Relaxed crystal structures

Sr3Cu2Mo4O16 (P-4), relaxed in r2SCAN+U:
{"group": "P-4", "cell": {"a": 5.461, "c": 11.835}, "sites": [["Mo", "1a", 0, 0, 0], ["Mo", "1d", 0.5, 0.5, 0.5], ["Mo", "2g", 0, 0.5, 0.7488], ["Sr", "1b", 0, 0, 0.5], ["Sr", "2g", 0, 0.5, 0.2465], ["Cu", "2f", 0.5, 0.5, 0.102], ["O", "4h", 0.1484, 0.2259, 0.0849], ["O", "4h", 0.6394, 0.7332, 0.5827], ["O", "4h", 0.7295, 0.8568, 0.3338], ["O", "4h", 0.6527, 0.2283, 0.1685]]}

CuMo4O12 (P-1), relaxed in r2SCAN+U:
{"group": "P-1", "cell": {"a": 5.29, "b": 10.573, "c": 8.85, "alpha": 81.31, "beta": 98.7, "gamma": 90.41}, "sites": [["Cu", "2i", 0.75, 0.2483, 0.505], ["Mo", "2i", 0.4197, 0.169, 0.1666], ["Mo", "2i", 0.9152, 0.4138, 0.1699], ["Mo", "2i", 0.9205, 0.9145, 0.1664], ["Mo", "2i", 0.4121, 0.6681, 0.1661], ["O", "2i", 0.4988, 0.169, 0.3622], ["O", "2i", 0.9369, 0.3662, 0.3654], ["O", "2i", 0.9987, 0.8702, 0.3632], ["O", "2i", 0.4279, 0.664, 0.3628], ["O", "2i", 0.6769, 0.0454, 0.1586], ["O", "2i", 0.1502, 0.291, 0.1379], ["O", "2i", 0.1451, 0.7926, 0.1224], ["O", "2i", 0.6732, 0.5492, 0.1618], ["O", "2i", 0.6403, 0.307, 0.0998], ["O", "2i", 0.1609, 0.5431, 0.1114], ["O", "2i", 0.1646, 0.043, 0.113], ["O", "2i", 0.6397, 0.8052, 0.1008]]}

SrCu2Mo2O8 (P-1), no spin, relaxed in r2SCAN+U:
{"group": "P-1", "cell": {"a": 5.273, "b": 5.534, "c": 12.286, "alpha": 95.23, "beta": 97.15, "gamma": 90.23}, "sites": [["Sr", "2i", 0.2677, 0.5311, 0.1234], ["Mo", "2i", 0.7885, 0.0226, 0.1255], ["Mo", "2i", 0.7846, 0.5195, 0.3649], ["Cu", "2i", 0.3152, 1.1004, 0.319], ["Cu", "2i", 0.7272, 0.03, 0.4856], ["O", "2i", 0.9026, 0.2322, 0.0408], ["O", "2i", 0.6367, 0.7642, 0.0488], ["O", "2i", 1.0571, 0.9225, 0.2151], ["O", "2i", 0.555, 0.1826, 0.1942], ["O", "2i", 1.0356, 0.4116, 0.2918], ["O", "2i", 0.5835, 0.692, 0.2794], ["O", "2i", 0.9127, 0.734, 0.4791], ["O", "2i", 0.5825, 0.2921, 0.4141]]}

Sr3Cu2Mo4O16 (P-1), relaxed in r2SCAN+U:
{"group": "P-1", "cell": {"a": 5.351, "b": 5.464, "c": 24.185, "alpha": 92.85, "beta": 93.85, "gamma": 90.1}, "sites": [["Sr", "2i", 0.2691, 0.5135, 0.0622], ["Sr", "2i", 0.307, 0.0401, 0.1866], ["Sr", "2i", 0.8282, 0.0722, 0.311], ["Mo", "2i", 0.7688, 0.0136, 0.0618], ["Mo", "2i", 0.8073, 0.5421, 0.1866], ["Mo", "2i", 0.3494, 0.5669, 0.3121], ["Mo", "2i", 0.3067, 0.0368, 0.4314], ["Cu", "2i", 0.8468, 0.6216, 0.409], ["Cu", "2i", 0.2266, 0.5362, 0.494], ["O", "2i", 0.8966, 0.2399, 0.0215], ["O", "2i", 0.6163, 0.7699, 0.0214], ["O", "2i", 0.0186, 0.8855, 0.1026], ["O", "2i", 0.5444, 0.1599, 0.1027], ["O", "2i", 0.0336, 0.3958, 0.1462], ["O", "2i", 0.5562, 0.6688, 0.1459], ["O", "2i", 0.9592, 0.786, 0.2266], ["O", "2i", 0.685, 0.3135, 0.2273], ["O", "2i", 0.4774, 0.7834, 0.2695], ["O", "2i", 0.2074, 0.3162, 0.2726], ["O", "2i", 0.6048, 0.4545, 0.3563], ["O", "2i", 0.1117, 0.7238, 0.3473], ["O", "2i", 0.5684, 0.9365, 0.3957], ["O", "2i", 0.124, 0.225, 0.3885], ["O", "2i", 0.4162, 0.24, 0.4895], ["O", "2i", 0.0971, 0.8063, 0.4567]]}

Sr3Cu2Mo4O16 (P-1), relaxed in HSE06:
{"group": "P-1", "cell": {"a": 5.372, "b": 5.496, "c": 24.715, "alpha": 93.19, "beta": 93.39, "gamma": 90.35}, "sites": [["Sr", "2i", 0.2669, 0.5152, 0.0611], ["Sr", "2i", 0.3006, 0.0456, 0.1832], ["Sr", "2i", 0.8188, 0.082, 0.3059], ["Mo", "2i", 0.7667, 0.0153, 0.0608], ["Mo", "2i", 0.8009, 0.5474, 0.1835], ["Mo", "2i", 0.337, 0.5765, 0.3053], ["Mo", "2i", 0.2875, 0.0453, 0.4273], ["Cu", "2i", 0.8225, 0.6389, 0.4028], ["Cu", "2i", 0.2305, 0.5366, 0.4833], ["O", "2i", 0.8912, 0.2401, 0.0217], ["O", "2i", 0.6206, 0.7712, 0.0217], ["O", "2i", 0.0143, 0.8936, 0.1002], ["O", "2i", 0.5412, 0.1566, 0.1004], ["O", "2i", 0.0266, 0.4048, 0.1442], ["O", "2i", 0.5523, 0.6672, 0.144], ["O", "2i", 0.9482, 0.7919, 0.2219], ["O", "2i", 0.6799, 0.3225, 0.2232], ["O", "2i", 0.4662, 0.7947, 0.2652], ["O", "2i", 0.1985, 0.3252, 0.2675], ["O", "2i", 0.5833, 0.4673, 0.3487], ["O", "2i", 0.1021, 0.7267, 0.3399], ["O", "2i", 0.5489, 0.951, 0.3934], ["O", "2i", 0.1019, 0.2191, 0.385], ["O", "2i", 0.3938, 0.2359, 0.4849], ["O", "2i", 0.0928, 0.8061, 0.4509]]}

Cu3MoO4 (P-1), relaxed in r2SCAN+U:
{"group": "P-1", "cell": {"a": 2.988, "b": 5.876, "c": 6.092, "alpha": 73.18, "beta": 76.55, "gamma": 89.37}, "sites": [["Cu", "1a", 0, 0, 0], ["Cu", "2i", 0.2758, 0.7128, 0.4594], ["Mo", "1e", 0.5, 0.5, 0], ["O", "2i", 0.1239, 0.6633, 0.7768], ["O", "2i", 0.4418, 0.7832, 0.1358]]}

Sr3Cu2Mo4O16 (P-1), relaxed in r2SCAN+U:
{"group": "P-1", "cell": {"a": 5.371, "b": 5.403, "c": 25.441, "alpha": 92.26, "beta": 93.4, "gamma": 90.21}, "sites": [["Sr", "2i", 0.2668, 0.511, 0.0593], ["Sr", "2i", 0.3, 1.033, 0.1775], ["Sr", "2i", 0.818, 0.0544, 0.297], ["Mo", "2i", 0.7666, 0.011, 0.0591], ["Mo", "2i", 0.8003, 0.5339, 0.1779], ["Mo", "2i", 0.3431, 0.5553, 0.2953], ["Mo", "2i", 0.2785, 1.015, 0.4138], ["Cu", "2i", 0.8729, 0.5503, 0.3852], ["Cu", "2i", 0.8737, 0.7488, 0.483], ["O", "2i", 0.8953, 0.2406, 0.0206], ["O", "2i", 0.6161, 0.7674, 0.0205], ["O", "2i", 0.0149, 0.8801, 0.0976], ["O", "2i", 0.5407, 0.1567, 0.0978], ["O", "2i", 0.0268, 0.388, 0.1394], ["O", "2i", 0.5529, 0.6643, 0.139], ["O", "2i", 0.9548, 0.7752, 0.2162], ["O", "2i", 0.6758, 0.3022, 0.2167], ["O", "2i", 0.4727, 0.7746, 0.2544], ["O", "2i", 0.1956, 0.2992, 0.2604], ["O", "2i", 0.5957, 0.4453, 0.3371], ["O", "2i", 0.1122, 0.7161, 0.3301], ["O", "2i", 0.5483, 0.9445, 0.3811], ["O", "2i", 0.0808, 0.2103, 0.3758], ["O", "2i", 0.3688, 0.2015, 0.4712], ["O", "2i", 0.1076, 0.7385, 0.4344]]}

Sr3Cu2Mo4O16 (P1), relaxed in r2SCAN+U:
{"group": "P1", "cell": {"a": 5.455, "b": 5.464, "c": 11.977, "alpha": 90.93, "beta": 89.65, "gamma": 90.11}, "sites": [["Mo", "1a", 0, 0, 0], ["Mo", "1a", 0.4985, 0.4987, 0.4991], ["Mo", "1a", -0.0061, 0.5022, 0.7441], ["Mo", "1a", 0.5065, -0.0141, 0.2536], ["Sr", "1a", 0.0009, -0.0028, 0.4991], ["Sr", "1a", -0.007, 0.4973, 0.2486], ["Sr", "1a", 0.5007, 0.0168, 0.7496], ["Cu", "1a", 0.4477, 0.4469, 0.095], ["Cu", "1a", 0.4576, 0.575, 0.9028], ["O", "1a", 0.1511, 0.2357, 0.0814], ["O", "1a", 0.8724, 0.777, 0.0877], ["O", "1a", 0.2281, 0.8558, 0.912], ["O", "1a", 0.7682, 0.1305, 0.9183], ["O", "1a", 0.6355, 0.7348, 0.5814], ["O", "1a", 0.3562, 0.2691, 0.5808], ["O", "1a", 0.7318, 0.3546, 0.4176], ["O", "1a", 0.2659, 0.6324, 0.4168], ["O", "1a", 0.7336, 0.8479, 0.3372], ["O", "1a", 0.2663, 0.1281, 0.3309], ["O", "1a", 0.8532, 0.2687, 0.6618], ["O", "1a", 0.1355, 0.7373, 0.6657], ["O", "1a", 0.6539, 0.2189, 0.1739], ["O", "1a", 0.3707, 0.7509, 0.1691], ["O", "1a", 0.2244, 0.3576, 0.8252], ["O", "1a", 0.758, 0.6384, 0.8277]]}
